Relaxed surfaces of FeCoSi2 (P21)

Miller indices refer to the conventional cell with roughly a = 4.4 Å, b = 4.4 Å, c = 4.4 Å, beta = 90.1°. A slab's termination, or an adsorbate's site, needn't be the most stable one. Unless it was free, the lattice is the bulk crystal's, which may come from another functional.

A (100) slab with CH3 added as an adsorbate (CCo8Fe8H3Si16, net moment 6.4 μB), relaxed in RPBE with the first 16 atoms held:
36
Lattice="4.4757 4.4803 0 -4.4757 4.4803 0 0 0 21.8689" pbc="T T F"
Co 1.557 2.742 6.02
Si -3.758 4.99 5.993
Si 0.718 4.99 5.993
Co 1.557 7.223 6.02
Si -0.697 2.665 6.589
Si -0.697 7.146 6.589
Fe -1.554 4.968 6.836
Fe 2.922 4.968 6.836
Si 1.517 1.792 8.144
Fe -3.888 3.976 8.124
Fe 0.588 3.976 8.124
Si 1.517 6.272 8.144
Si -1.567 4.054 8.963
Si 2.908 4.054 8.963
Co -0.627 1.734 9.067
Co -0.627 6.214 9.067
Co 1.613 2.696 10.304
Co 1.606 7.158 10.31
Si -3.792 4.85 10.394
Si 0.683 4.865 10.39
Si -0.702 2.679 11.179
Fe -1.645 4.928 11.238
Si -0.723 7.108 11.217
Fe 2.822 4.928 11.388
Fe -3.861 3.965 12.535
Fe 0.67 3.973 12.531
Si 1.582 1.795 12.775
Si 1.539 6.313 12.774
Co -0.644 1.713 13.257
Co -0.648 6.12 13.324
Si -1.56 3.917 13.366
Si 2.975 3.836 13.686
C 2.641 4.116 15.571
H 2.366 5.155 15.799
H 1.821 3.464 15.901
H 3.551 3.861 16.133

A (100) slab with CH3 added as an adsorbate (CCo8Fe8H3Si16, net moment 6.6 μB), relaxed in RPBE with the first 16 atoms held:
36
Lattice="4.4757 4.4803 0 -4.4757 4.4803 0 0 0 21.8689" pbc="T T F"
Co 1.557 2.742 6.02
Si -3.758 4.99 5.993
Si 0.718 4.99 5.993
Co 1.557 7.223 6.02
Si -0.697 2.665 6.589
Si -0.697 7.146 6.589
Fe -1.554 4.968 6.836
Fe 2.922 4.968 6.836
Si 1.517 1.792 8.144
Fe -3.888 3.976 8.124
Fe 0.588 3.976 8.124
Si 1.517 6.272 8.144
Si -1.567 4.054 8.963
Si 2.908 4.054 8.963
Co -0.627 1.734 9.067
Co -0.627 6.214 9.067
Co 1.606 2.692 10.306
Co 1.606 7.161 10.301
Si -3.79 4.858 10.389
Si 0.676 4.851 10.392
Si -0.723 2.63 11.216
Fe -1.634 4.923 11.247
Si -0.729 7.102 11.211
Fe 2.816 4.918 11.371
Fe -3.84 3.962 12.505
Fe 0.647 3.923 12.558
Si 1.534 6.315 12.714
Si 1.57 1.753 12.814
Co -0.649 6.155 13.339
Co -0.661 1.778 13.413
Si -1.578 3.975 13.409
Si 2.999 3.878 13.569
H -1.129 1.332 15.329
C 2.962 4.751 15.309
H 1.946 4.807 15.718
H 3.625 4.19 15.981
